Relaxed structures from a DFT study of CN on Te's site in free-standing monolayer 2H-MoTe2

They can include metastable forms and reference structures, such as a clean host or a free molecule. Learned potentials proposed many of the starting structures, and made any amorphous part.

A slab (CMo36NTe71, net moment 1 μB), relaxed in HSE06:
109
Lattice="21.0747 0 0 -10.5374 18.2512 0 0 0 20" pbc="T T F"
Te 17.486 2.007 8.126
Te -1.793 5.154 8.13
Te 3.583 1.982 8.183
Te 10.534 2.019 8.235
Te 14.015 2.019 8.214
Te -0.01 2.083 8.158
Te 8.766 5.068 8.242
Te 12.265 5.074 8.232
Te 15.771 5.079 8.215
Te -3.528 8.149 8.23
Te -0.001 8.136 8.22
Te 10.517 8.119 8.247
Te 14.027 8.128 8.226
Te -5.275 11.168 8.237
Te -1.749 11.166 8.234
Te 12.279 11.165 8.25
Te -7.022 14.199 8.238
Te -3.494 14.188 8.242
Te 0.02 14.189 8.248
Te -5.23 17.209 8.227
Te -1.735 17.225 8.237
Te 1.765 17.226 8.243
Te 7.043 2.017 8.251
Te 1.714 4.981 8.321
Te 5.253 5.055 8.251
Te 3.502 8.079 8.256
Te 7.008 8.104 8.268
Te 1.769 11.142 8.268
Te 5.274 11.148 8.266
Te 8.773 11.159 8.256
Te 3.531 14.19 8.255
Te 7.048 14.211 8.266
Te 10.534 14.209 8.251
Te -8.768 17.25 8.252
Te 5.281 17.234 8.251
Te 8.84 17.288 8.258
Mo 19.155 3.133 9.904
Mo 14.051 0.011 10.021
Mo 0.069 0.092 10.032
Mo 17.595 0.05 10.003
Mo 1.872 2.823 10.035
Mo 5.268 3.015 10.032
Mo 8.797 3.043 10.03
Mo 12.286 3.04 10.018
Mo 15.784 3.022 9.984
Mo -0.11 6.115 9.999
Mo 3.513 6.059 10.047
Mo 7.014 6.059 10.042
Mo 10.517 6.086 10.029
Mo 14.024 6.096 10.006
Mo 17.546 6.093 9.986
Mo -1.751 9.146 10.02
Mo 1.75 9.094 10.041
Mo 8.772 9.132 10.044
Mo 12.281 9.129 10.028
Mo 15.782 9.138 10.017
Mo -7.029 12.178 10.028
Mo -3.506 12.163 10.027
Mo -0.001 12.165 10.037
Mo 3.525 12.17 10.049
Mo 10.527 12.181 10.041
Mo -8.774 15.212 10.031
Mo -5.255 15.197 10.025
Mo -1.737 15.205 10.031
Mo 1.774 15.205 10.038
Mo 5.284 15.214 10.043
Mo 8.805 15.255 10.047
Mo -6.969 18.237 10.016
Mo -3.49 18.227 10.027
Mo 0.01 18.246 10.029
Mo 5.246 9.115 10.05
Mo 7.034 12.175 10.05
C -0.406 2.344 10.907
N 0.509 1.765 11.458
Te 1.685 4.961 11.741
Te 7.046 2.013 11.808
Te 10.547 2.024 11.816
Te 14.049 2.038 11.803
Te 17.555 2.059 11.787
Te 5.254 5.041 11.831
Te -1.801 5.069 11.786
Te 8.778 5.062 11.826
Te 12.286 5.073 11.803
Te 15.788 5.068 11.767
Te -3.527 8.113 11.785
Te -0.022 8.1 11.823
Te 3.493 8.075 11.839
Te 7.013 8.098 11.824
Te 10.53 8.111 11.821
Te 14.039 8.112 11.808
Te 1.757 11.137 11.819
Te 5.272 11.149 11.835
Te -5.273 11.156 11.811
Te -1.758 11.152 11.823
Te 8.782 11.157 11.836
Te 12.29 11.159 11.816
Te -7.017 14.199 11.818
Te -3.498 14.187 11.814
Te 0.014 14.191 11.824
Te 3.528 14.201 11.834
Te 7.048 14.221 11.83
Te 10.547 14.214 11.829
Te -5.239 17.212 11.818
Te -1.736 17.228 11.821
Te 1.772 17.24 11.817
Te -8.749 17.25 11.801
Te 5.299 17.268 11.797
Te 8.84 17.326 11.808
Te 3.594 1.96 11.874

A slab (CMo36NTe71, net moment 1 μB), relaxed in HSE06:
109
Lattice="21.0747 0 0 -10.5374 18.2512 0 0 0 20" pbc="T T F"
Te -8.724 17.182 8.126
Te 8.727 17.165 8.132
Te -0.042 1.993 8.16
Te -1.752 5.156 8.182
Te 3.509 8.113 8.239
Te 10.542 8.091 8.247
Te 14.059 8.101 8.24
Te 0.006 8.161 8.227
Te 5.26 11.142 8.239
Te 8.779 11.127 8.226
Te 12.305 11.128 8.232
Te -5.259 11.157 8.235
Te -1.755 11.179 8.237
Te 1.755 11.174 8.243
Te -6.999 14.17 8.214
Te -3.506 14.21 8.243
Te -0.003 14.217 8.249
Te 3.5 14.196 8.235
Te 7.002 14.165 8.231
Te 10.548 14.162 8.217
Te 5.25 17.225 8.222
Te 7 2.041 8.266
Te 10.54 2.036 8.266
Te 14.084 2.036 8.255
Te 17.66 2.037 8.32
Te 3.439 2.054 8.258
Te 1.739 5.076 8.252
Te 5.258 5.061 8.252
Te 8.781 5.061 8.255
Te 12.309 5.06 8.267
Te 15.828 5.065 8.251
Te -3.511 8.135 8.251
Te 7.023 8.094 8.25
Te -5.273 17.251 8.252
Te -1.761 17.257 8.254
Te 1.761 17.255 8.267
Mo 10.543 18.063 9.905
Mo 3.452 0.004 10.005
Mo 7.013 0.012 10.043
Mo 10.529 0.01 10.048
Mo 14.08 0.011 10.041
Mo 5.217 3.041 10.047
Mo 8.77 3.047 10.05
Mo 12.315 3.029 10.049
Mo 1.643 3.058 10.034
Mo 15.829 3.055 10.047
Mo -1.626 3.254 10.034
Mo -3.488 6.1 10.032
Mo -0.015 6.14 10.017
Mo 3.507 6.089 10.032
Mo 7.019 6.069 10.041
Mo 10.537 6.074 10.043
Mo 14.077 6.088 10.04
Mo -5.276 9.14 10.029
Mo 1.762 9.145 10.026
Mo 5.262 9.117 10.029
Mo 8.785 9.114 10.029
Mo 12.303 9.108 10.028
Mo -1.746 9.159 10.027
Mo 7.028 12.142 10.018
Mo 10.54 12.139 10.007
Mo -7.019 12.163 10.018
Mo -3.511 12.18 10.028
Mo -0.005 12.187 10.032
Mo 3.514 12.177 10.028
Mo -8.752 15.201 9.985
Mo -5.278 15.206 10.021
Mo -1.76 15.228 10.038
Mo 1.76 15.211 10.038
Mo 5.25 15.204 10.021
Mo 8.783 15.192 9.987
Mo 7.054 18.143 9.999
C -0.071 1.518 10.906
N -0.028 2.601 11.455
Te 17.693 2.023 11.741
Te 3.406 2.035 11.81
Te 6.992 2.036 11.83
Te 10.541 2.035 11.834
Te 14.092 2.03 11.838
Te 1.729 5.092 11.803
Te 5.249 5.069 11.83
Te 8.778 5.069 11.836
Te 12.312 5.067 11.823
Te 15.839 5.073 11.829
Te -3.51 8.139 11.808
Te 3.507 8.117 11.819
Te 7.023 8.107 11.817
Te 10.542 8.106 11.82
Te 14.059 8.113 11.826
Te 0.007 8.151 11.818
Te 5.27 11.15 11.812
Te 8.788 11.145 11.809
Te 12.296 11.145 11.803
Te -5.269 11.165 11.815
Te -1.758 11.176 11.821
Te 1.757 11.171 11.815
Te -7.031 14.19 11.803
Te -3.521 14.209 11.817
Te -0.002 14.21 11.823
Te 3.515 14.196 11.824
Te 7.032 14.184 11.787
Te 10.549 14.181 11.768
Te -8.803 17.216 11.789
Te -5.31 17.249 11.797
Te -1.768 17.249 11.833
Te 1.77 17.247 11.819
Te 5.29 17.225 11.823
Te 8.805 17.2 11.788
Te -1.738 5.176 11.874

A slab (CMo36NTe71, charge -1), relaxed in r2SCAN+rVV10:
109
Lattice="21.2375 0 0 -10.6187 18.3922 0 0 0 20" pbc="T T F"
Te 0.084 2.095 8.02
Te 3.6 2.008 8.245
Te 1.77 5.185 8.243
Te 7.101 2.032 8.33
Te 10.632 2.042 8.337
Te 14.17 2.044 8.332
Te 5.327 5.12 8.292
Te 8.867 5.113 8.337
Te 15.929 5.132 8.342
Te -0.022 8.183 8.329
Te 3.541 8.201 8.329
Te 7.092 8.188 8.336
Te 1.762 11.248 8.347
Te 5.313 11.252 8.335
Te 7.083 14.312 8.327
Te 10.639 14.29 8.341
Te -5.317 17.349 8.331
Te -1.768 17.362 8.348
Te 5.331 17.382 8.318
Te 17.748 2.082 8.375
Te -1.802 5.018 8.433
Te 12.406 5.115 8.367
Te -3.541 8.168 8.373
Te 10.637 8.185 8.355
Te 14.174 8.188 8.382
Te -5.305 11.242 8.379
Te -1.778 11.234 8.38
Te 12.41 11.245 8.382
Te 8.862 11.251 8.368
Te -7.087 14.307 8.373
Te -3.551 14.303 8.381
Te -0.005 14.303 8.351
Te 3.546 14.313 8.354
Te -8.95 17.386 8.437
Te 1.779 17.373 8.352
Te 8.913 17.391 8.382
Mo 1.785 3.08 9.987
Mo 3.55 0.022 10.105
Mo 10.617 0.008 10.137
Mo 14.187 0.002 10.133
Mo 17.698 0.001 10.116
Mo -0.067 0.382 10.136
Mo -1.485 2.822 10.134
Mo 12.397 3.047 10.139
Mo 5.305 3.082 10.085
Mo 8.86 3.066 10.126
Mo 15.878 3.121 10.136
Mo 0.025 6.133 10.103
Mo 3.551 6.123 10.085
Mo 7.077 6.13 10.114
Mo 10.619 6.139 10.143
Mo 1.754 9.193 10.129
Mo 5.315 9.206 10.126
Mo 8.856 9.191 10.143
Mo 3.544 12.255 10.137
Mo 7.064 12.279 10.139
Mo 8.869 15.242 10.135
Mo 1.765 15.326 10.141
Mo 5.329 15.351 10.132
Mo -3.553 18.381 10.13
Mo 14.178 6.138 10.163
Mo 17.644 6.144 10.177
Mo -5.289 9.209 10.179
Mo -1.763 9.174 10.163
Mo 12.394 9.198 10.168
Mo -7.057 12.272 10.18
Mo -3.544 12.259 10.174
Mo 0.005 12.268 10.153
Mo 10.635 12.273 10.163
Mo -5.327 15.345 10.164
Mo -1.763 15.329 10.153
Mo 12.371 15.267 10.178
C 0.419 2.293 11.171
N -0.447 1.79 11.906
Te 10.619 2.046 11.932
Te 14.171 2.037 11.94
Te 3.503 2.072 11.858
Te 7.06 2.054 11.898
Te 17.739 2.075 11.871
Te -1.729 4.982 11.867
Te 1.776 5.07 11.858
Te 5.303 5.106 11.896
Te 8.841 5.109 11.919
Te 12.39 5.101 11.931
Te 0.011 8.137 11.936
Te 3.539 8.156 11.898
Te 7.074 8.168 11.919
Te 10.616 8.173 11.949
Te -1.757 11.231 11.949
Te 1.776 11.23 11.932
Te 5.31 11.239 11.932
Te 8.841 11.244 11.929
Te -3.542 14.321 11.949
Te 0.007 14.31 11.947
Te 3.554 14.314 11.919
Te 7.078 14.317 11.943
Te -5.34 17.4 11.937
Te -1.776 17.382 11.932
Te 1.783 17.378 11.921
Te 5.347 17.391 11.935
Te 8.902 17.385 11.863
Te -8.944 17.468 11.867
Te 15.922 5.102 11.979
Te -3.524 8.165 11.979
Te 14.166 8.177 11.96
Te -5.3 11.244 11.979
Te 12.395 11.244 11.96
Te -7.081 14.322 11.98
Te 10.609 14.299 11.98

A slab (CMo36NTe71, charge -1, net moment 2 μB), relaxed in r2SCAN+rVV10:
109
Lattice="21.2375 0 0 -10.6187 18.3922 0 0 0 20" pbc="T T F"
Te 3.64 2.029 8.121
Te 1.807 5.202 8.122
Te 7.121 2.035 8.231
Te 10.628 2.034 8.241
Te 17.633 1.987 8.191
Te 0.054 2.076 8.164
Te 5.343 5.128 8.223
Te 8.878 5.117 8.236
Te 0 8.192 8.232
Te 3.553 8.215 8.231
Te 7.1 8.196 8.236
Te 1.757 11.248 8.243
Te 5.306 11.252 8.242
Te 3.51 14.292 8.242
Te 5.252 17.337 8.234
Te 8.768 17.344 8.191
Te -5.294 17.361 8.232
Te -1.769 17.355 8.242
Te 1.743 17.351 8.241
Te 14.142 2.03 8.25
Te -1.718 5.005 8.313
Te 12.407 5.109 8.251
Te 15.951 5.088 8.259
Te -3.526 8.135 8.266
Te 10.64 8.187 8.254
Te 14.176 8.169 8.27
Te -5.316 11.236 8.272
Te -1.785 11.226 8.267
Te 8.859 11.256 8.251
Te 12.393 11.258 8.27
Te -7.107 14.337 8.266
Te -3.559 14.299 8.267
Te -0.022 14.292 8.252
Te 7.059 14.298 8.251
Te 10.612 14.336 8.26
Te -8.913 17.469 8.313
Mo 1.999 3.196 9.914
Mo 20.997 0.026 10.03
Mo 3.61 0.083 10.009
Mo 19.368 2.845 10.03
Mo 15.927 3.028 10.042
Mo 5.337 3.06 9.998
Mo 8.871 3.071 10.03
Mo 12.383 3.063 10.041
Mo 0.105 6.15 10.009
Mo 7.11 6.148 10.018
Mo 10.638 6.136 10.041
Mo 3.549 6.157 9.998
Mo 1.766 9.212 10.032
Mo 5.324 9.212 10.03
Mo 8.863 9.21 10.041
Mo -0.007 12.255 10.049
Mo 3.526 12.259 10.04
Mo 7.074 12.258 10.041
Mo -1.779 15.324 10.049
Mo 1.748 15.314 10.043
Mo 5.272 15.308 10.038
Mo 8.817 15.346 10.042
Mo -3.527 18.381 10.032
Mo -0.009 18.382 10.04
Mo 3.504 18.369 10.037
Mo 7.017 18.357 10.025
Mo 14.176 6.112 10.053
Mo 17.714 6.091 10.058
Mo -5.29 9.183 10.061
Mo -1.764 9.171 10.052
Mo 12.402 9.204 10.055
Mo -7.081 12.285 10.061
Mo -3.549 12.256 10.06
Mo 10.611 12.287 10.053
Mo -5.328 15.344 10.052
Mo 12.362 15.361 10.058
C 0.474 2.315 10.854
N -0.482 1.768 11.389
Te 10.616 2.039 11.832
Te 14.141 2.026 11.829
Te 3.571 2.078 11.815
Te 7.09 2.051 11.81
Te -1.686 4.976 11.76
Te 1.816 5.118 11.814
Te 5.326 5.118 11.784
Te 8.859 5.115 11.823
Te 12.397 5.103 11.84
Te 15.951 5.074 11.843
Te 0.018 8.155 11.834
Te 3.551 8.179 11.811
Te 7.089 8.18 11.823
Te 10.628 8.179 11.838
Te 14.172 8.163 11.845
Te -1.774 11.222 11.843
Te 1.765 11.234 11.84
Te 5.304 11.24 11.833
Te 8.848 11.25 11.84
Te 12.385 11.258 11.845
Te -3.557 14.311 11.842
Te -0.016 14.296 11.843
Te 3.515 14.292 11.84
Te 7.056 14.3 11.829
Te 10.6 14.344 11.843
Te 5.263 17.344 11.832
Te -5.316 17.396 11.834
Te -1.777 17.369 11.84
Te 1.746 17.356 11.839
Te -8.922 17.511 11.76
Te 17.634 1.969 11.879
Te -3.517 8.13 11.851
Te -5.315 11.237 11.852
Te -7.106 14.347 11.851
Te 8.753 17.354 11.879

A slab (CMo36NTe71, charge -1), relaxed in r2SCAN+rVV10:
109
Lattice="21.2375 0 0 -10.6187 18.3922 0 0 0 20" pbc="T T F"
Te 3.625 2.021 8.085
Te 0.039 2.092 8.107
Te 1.82 5.233 8.08
Te 7.12 2.031 8.201
Te 10.625 2.034 8.236
Te 17.627 1.99 8.158
Te 5.338 5.115 8.217
Te 8.879 5.11 8.229
Te 12.411 5.103 8.24
Te 15.959 5.083 8.247
Te 0.003 8.222 8.191
Te 3.553 8.236 8.214
Te 7.1 8.192 8.216
Te 10.642 8.177 8.244
Te 12.399 11.24 8.25
Te 1.761 11.27 8.22
Te 5.314 11.263 8.232
Te 8.862 11.25 8.244
Te -3.557 14.3 8.246
Te -0.022 14.306 8.242
Te 3.515 14.307 8.235
Te 7.07 14.313 8.23
Te 10.621 14.317 8.241
Te 5.262 17.343 8.222
Te -8.913 17.41 8.234
Te -5.327 17.369 8.248
Te -1.777 17.359 8.237
Te 1.746 17.362 8.233
Te 8.811 17.385 8.245
Te 14.15 2.033 8.264
Te -3.517 8.123 8.25
Te 14.183 8.157 8.267
Te -5.31 11.226 8.261
Te -1.782 11.231 8.262
Te -7.097 14.314 8.253
Te -1.685 4.966 8.358
Mo 1.969 3.215 9.842
Mo 7.083 0.013 10.019
Mo 17.608 0.008 10.021
Mo 3.49 0.062 9.991
Mo 21.173 0.092 10.007
Mo 19.361 2.725 10.049
Mo 5.323 3.014 9.971
Mo 15.956 3.038 10.041
Mo 8.853 3.059 10.021
Mo 12.373 3.067 10.038
Mo 7.109 6.149 10.002
Mo 10.644 6.129 10.032
Mo 14.18 6.094 10.047
Mo 17.704 6.089 10.048
Mo 0.152 6.208 9.98
Mo 3.539 6.17 9.969
Mo -5.275 9.176 10.05
Mo -1.756 9.162 10.036
Mo 1.756 9.239 10.011
Mo 5.334 9.215 10.012
Mo 8.86 9.197 10.028
Mo 12.402 9.198 10.045
Mo -3.552 12.267 10.048
Mo 0.002 12.269 10.035
Mo 3.527 12.269 10.026
Mo 7.083 12.277 10.027
Mo 10.631 12.274 10.038
Mo 14.153 12.265 10.049
Mo -5.326 15.325 10.039
Mo -1.79 15.324 10.039
Mo 1.746 15.329 10.034
Mo 5.287 15.315 10.027
Mo 8.839 15.324 10.025
Mo -8.868 15.361 10.039
Mo -0.011 18.384 10.034
Mo 3.513 18.358 10.035
C 0.285 2.525 10.728
N -0.438 1.736 11.362
Te -1.653 4.95 11.703
Te 5.31 5.101 11.744
Te 10.607 2.039 11.827
Te 14.148 2.029 11.814
Te 3.5 2.087 11.768
Te 7.068 2.051 11.809
Te 1.817 5.12 11.779
Te 8.852 5.111 11.808
Te 12.397 5.101 11.839
Te 15.961 5.075 11.846
Te -3.503 8.122 11.842
Te 0.029 8.174 11.829
Te 3.546 8.19 11.783
Te 7.084 8.174 11.813
Te 10.627 8.173 11.827
Te 14.179 8.155 11.829
Te -5.309 11.229 11.839
Te -1.77 11.223 11.818
Te 1.769 11.248 11.827
Te 5.311 11.247 11.812
Te 8.852 11.246 11.819
Te 12.39 11.242 11.84
Te -7.101 14.329 11.834
Te -3.558 14.312 11.84
Te -0.018 14.305 11.831
Te 3.521 14.301 11.824
Te 7.072 14.313 11.822
Te 10.61 14.328 11.828
Te 5.275 17.342 11.833
Te -5.354 17.409 11.787
Te -1.791 17.373 11.825
Te 1.745 17.362 11.836
Te 8.814 17.389 11.791
Te -8.923 17.466 11.799
Te 17.627 1.963 11.92

A slab (CMo36NTe71, charge -1), relaxed in HSE06:
109
Lattice="21.0747 0 0 -10.5374 18.2512 0 0 0 20" pbc="T T F"
Te 0.027 2.127 8.044
Te 3.526 1.996 8.238
Te 1.76 5.181 8.213
Te 7.024 2.012 8.315
Te 10.55 2.022 8.318
Te 14.085 2.02 8.343
Te 17.608 2.022 8.311
Te 5.274 5.075 8.274
Te 8.795 5.062 8.317
Te 12.315 5.063 8.337
Te 15.828 5.073 8.32
Te -3.509 8.109 8.345
Te 7.032 8.112 8.308
Te 10.553 8.105 8.327
Te -0.014 8.154 8.295
Te 3.516 8.152 8.295
Te -5.261 11.145 8.348
Te 8.78 11.143 8.342
Te -1.765 11.163 8.344
Te 1.747 11.174 8.315
Te 5.263 11.157 8.301
Te 10.559 14.138 8.312
Te -7.029 14.177 8.337
Te -0.009 14.201 8.325
Te 3.521 14.205 8.337
Te 7.018 14.175 8.28
Te -5.306 17.222 8.317
Te -1.765 17.232 8.331
Te 1.761 17.237 8.325
Te 5.291 17.232 8.291
Te -1.761 5.045 8.358
Te 14.067 8.102 8.353
Te 12.319 11.137 8.359
Te -3.535 14.198 8.363
Te -8.913 17.215 8.449
Te 8.882 17.245 8.423
Mo 1.736 3.127 9.959
Mo 3.497 0.016 10.09
Mo 10.539 0.005 10.111
Mo 17.541 0.002 10.09
Mo -0.031 0.453 10.137
Mo -1.61 2.935 10.09
Mo 8.785 3.031 10.099
Mo 12.303 3.03 10.113
Mo 5.238 3.055 10.059
Mo 15.851 3.067 10.111
Mo 0.024 6.12 10.065
Mo 3.516 6.102 10.052
Mo 7.016 6.075 10.082
Mo 10.546 6.078 10.112
Mo 14.079 6.064 10.128
Mo 17.557 6.079 10.131
Mo -5.251 9.122 10.139
Mo -1.745 9.124 10.122
Mo 1.746 9.139 10.092
Mo 5.271 9.134 10.09
Mo 8.783 9.098 10.108
Mo 12.3 9.1 10.131
Mo 10.544 12.144 10.127
Mo -6.99 12.162 10.145
Mo -3.517 12.158 10.138
Mo 0.002 12.18 10.117
Mo 3.515 12.154 10.102
Mo 6.987 12.169 10.102
Mo 8.785 15.048 10.097
Mo -5.305 15.222 10.136
Mo -1.752 15.212 10.123
Mo 1.745 15.214 10.11
Mo 5.306 15.225 10.1
Mo -3.539 18.236 10.104
Mo 3.541 18.221 10.106
Mo 12.277 15.071 10.152
C 0.337 2.353 11.105
N -0.494 1.808 11.84
Te 3.427 2.07 11.816
Te -1.699 5.009 11.849
Te 1.759 5.076 11.827
Te 8.869 17.216 11.769
Te -8.893 17.281 11.82
Te 6.985 2.035 11.861
Te 10.537 2.026 11.897
Te 14.086 2.014 11.878
Te 17.619 2.015 11.872
Te 5.248 5.067 11.855
Te 8.769 5.061 11.879
Te 12.301 5.055 11.899
Te 15.829 5.053 11.929
Te -3.491 8.101 11.92
Te 0.015 8.108 11.892
Te 3.512 8.109 11.861
Te 7.014 8.095 11.879
Te 10.533 8.096 11.908
Te 14.062 8.093 11.915
Te -5.255 11.142 11.936
Te 5.261 11.144 11.895
Te 8.759 11.135 11.883
Te 12.303 11.134 11.911
Te -1.745 11.155 11.91
Te 1.76 11.155 11.892
Te 10.52 14.142 11.942
Te -3.524 14.209 11.905
Te 0.003 14.202 11.909
Te 3.53 14.201 11.871
Te 7.018 14.178 11.917
Te -1.77 17.249 11.895
Te 1.765 17.239 11.894
Te 5.307 17.235 11.907
Te -5.32 17.266 11.905
Te -7.021 14.181 11.956

A slab (CMo36NTe71, charge -1, net moment 2 μB), relaxed in HSE06:
109
Lattice="21.0747 0 0 -10.5374 18.2512 0 0 0 20" pbc="T T F"
Te 3.616 2.019 8.128
Te 1.801 5.163 8.128
Te 7.071 2.021 8.231
Te 10.548 2.02 8.241
Te 17.493 1.967 8.191
Te 0.054 2.06 8.188
Te 5.308 5.092 8.226
Te 8.815 5.079 8.235
Te 12.315 5.071 8.248
Te 0.004 8.128 8.233
Te 7.05 8.136 8.235
Te 3.53 8.155 8.231
Te 1.745 11.163 8.241
Te 5.267 11.167 8.241
Te 8.792 11.171 8.249
Te 3.482 14.181 8.241
Te -5.252 17.232 8.233
Te -1.754 17.222 8.24
Te 1.729 17.218 8.241
Te 5.206 17.201 8.234
Te 8.694 17.209 8.191
Te 14.032 2.014 8.25
Te -1.701 4.965 8.32
Te 15.832 5.049 8.26
Te -3.497 8.074 8.262
Te 10.562 8.126 8.252
Te 14.07 8.107 8.269
Te -1.769 11.139 8.267
Te -5.273 11.151 8.269
Te 12.3 11.174 8.268
Te -7.05 14.228 8.262
Te -3.531 14.192 8.267
Te -0.021 14.183 8.251
Te 7.005 14.187 8.25
Te 10.532 14.229 8.26
Te -8.845 17.338 8.32
Mo 1.991 3.177 9.919
Mo 20.825 0.011 10.031
Mo 3.587 0.09 10.006
Mo 19.202 2.82 10.031
Mo 5.306 3.04 9.994
Mo 8.806 3.049 10.022
Mo 12.288 3.041 10.033
Mo 15.803 3.003 10.035
Mo 0.115 6.103 10.006
Mo 3.529 6.116 9.994
Mo 7.062 6.105 10.012
Mo 10.561 6.091 10.032
Mo 14.068 6.064 10.044
Mo 17.578 6.052 10.05
Mo -1.75 9.099 10.044
Mo 1.756 9.146 10.025
Mo 5.287 9.144 10.022
Mo 8.8 9.142 10.032
Mo 12.309 9.135 10.046
Mo -0.005 12.161 10.041
Mo 3.499 12.164 10.032
Mo 7.021 12.163 10.033
Mo 10.53 12.193 10.044
Mo -5.289 15.228 10.044
Mo -1.764 15.208 10.041
Mo 1.734 15.196 10.035
Mo 5.229 15.187 10.03
Mo 8.746 15.227 10.035
Mo 12.274 15.239 10.05
Mo -3.494 18.241 10.025
Mo -0.009 18.241 10.032
Mo 3.473 18.228 10.03
Mo 6.953 18.21 10.021
Mo -5.246 9.115 10.052
Mo -7.023 12.193 10.052
Mo -3.521 12.163 10.051
C 0.469 2.298 10.864
N -0.479 1.752 11.393
Te -1.674 4.945 11.746
Te -8.848 17.372 11.746
Te 7.043 2.036 11.798
Te 10.537 2.024 11.818
Te 14.031 2.011 11.815
Te 3.556 2.067 11.807
Te 15.83 5.036 11.827
Te 1.812 5.088 11.807
Te 5.294 5.084 11.771
Te 8.797 5.078 11.809
Te 12.304 5.065 11.825
Te -3.49 8.072 11.838
Te 0.022 8.096 11.821
Te 3.528 8.122 11.798
Te 7.04 8.121 11.809
Te 10.55 8.119 11.822
Te 14.066 8.101 11.827
Te -1.759 11.136 11.826
Te -5.272 11.152 11.835
Te 1.752 11.15 11.826
Te 5.265 11.155 11.818
Te 8.783 11.165 11.825
Te 12.292 11.173 11.827
Te -7.048 14.236 11.838
Te -3.529 14.202 11.826
Te -0.016 14.186 11.828
Te 3.486 14.18 11.825
Te 7.001 14.187 11.815
Te 10.52 14.234 11.826
Te -1.761 17.235 11.826
Te 1.73 17.222 11.825
Te 5.215 17.206 11.819
Te -5.271 17.264 11.821
Te 17.488 1.949 11.872
Te 8.675 17.213 11.872

A slab (CMo36NTe71, charge -1), relaxed in HSE06:
109
Lattice="21.0747 0 0 -10.5374 18.2512 0 0 0 20" pbc="T T F"
Te 3.595 2.013 8.093
Te 0.04 2.086 8.13
Te 1.819 5.202 8.082
Te 7.067 2.015 8.198
Te 10.542 2.018 8.235
Te 17.482 1.964 8.154
Te 15.839 5.041 8.245
Te 5.307 5.078 8.216
Te 8.816 5.071 8.23
Te 12.317 5.062 8.237
Te -3.489 8.057 8.246
Te 7.051 8.131 8.215
Te 10.564 8.115 8.243
Te 0.007 8.158 8.189
Te 3.531 8.178 8.218
Te 1.748 11.184 8.218
Te 5.276 11.179 8.23
Te 8.797 11.167 8.245
Te 12.305 11.154 8.247
Te -3.533 14.192 8.244
Te -0.025 14.195 8.241
Te 3.486 14.195 8.239
Te 7.016 14.204 8.228
Te 10.539 14.211 8.242
Te -1.767 17.226 8.238
Te 1.727 17.226 8.231
Te 5.212 17.203 8.221
Te -8.849 17.28 8.228
Te 14.039 2.014 8.269
Te 14.078 8.092 8.271
Te -5.268 11.14 8.259
Te -1.769 11.142 8.265
Te -7.044 14.205 8.254
Te -5.293 17.241 8.251
Te 8.738 17.259 8.253
Te -1.667 4.914 8.374
Mo 1.955 3.21 9.839
Mo 7.026 0.017 10.011
Mo 17.454 -0.001 10.018
Mo 3.451 0.061 9.987
Mo 21.019 0.085 10.004
Mo 19.191 2.681 10.049
Mo 5.293 2.995 9.965
Mo 8.784 3.034 10.013
Mo 12.273 3.045 10.031
Mo 15.834 3.015 10.035
Mo 14.072 6.04 10.039
Mo 17.562 6.045 10.04
Mo 3.525 6.123 9.965
Mo 7.06 6.104 9.996
Mo 10.569 6.083 10.025
Mo 0.167 6.161 9.973
Mo -5.228 9.107 10.042
Mo -1.743 9.084 10.028
Mo 8.796 9.128 10.02
Mo 12.307 9.13 10.037
Mo 1.743 9.174 10.003
Mo 5.3 9.15 10.006
Mo -3.528 12.174 10.04
Mo 0.004 12.174 10.028
Mo 3.501 12.17 10.019
Mo 7.029 12.187 10.02
Mo 10.554 12.181 10.03
Mo 14.044 12.169 10.04
Mo -5.286 15.21 10.032
Mo -1.78 15.204 10.031
Mo 1.726 15.211 10.027
Mo 5.248 15.195 10.021
Mo 8.767 15.207 10.018
Mo -8.8 15.252 10.031
Mo -0.013 18.242 10.027
Mo 3.478 18.208 10.029
C 0.242 2.54 10.707
N -0.43 1.725 11.355
Te -1.635 4.908 11.678
Te 5.279 5.064 11.732
Te 7.016 2.036 11.799
Te 10.523 2.022 11.813
Te 14.036 2.011 11.796
Te 3.475 2.08 11.752
Te 15.84 5.035 11.834
Te 1.814 5.089 11.77
Te 8.789 5.072 11.793
Te 12.304 5.06 11.827
Te -3.475 8.058 11.831
Te 0.032 8.111 11.816
Te 3.524 8.133 11.767
Te 7.035 8.114 11.8
Te 10.549 8.111 11.812
Te 14.074 8.091 11.81
Te -5.267 11.143 11.824
Te -1.757 11.134 11.8
Te 1.755 11.163 11.815
Te 5.274 11.164 11.8
Te 8.787 11.162 11.803
Te 12.296 11.156 11.827
Te -7.048 14.22 11.817
Te -3.534 14.202 11.826
Te -0.022 14.193 11.818
Te 3.491 14.189 11.807
Te 7.018 14.204 11.811
Te 10.53 14.22 11.812
Te -1.781 17.239 11.809
Te 1.725 17.226 11.825
Te 5.222 17.201 11.825
Te -8.854 17.33 11.794
Te -5.317 17.279 11.772
Te 8.742 17.259 11.775
Te 17.475 1.936 11.918
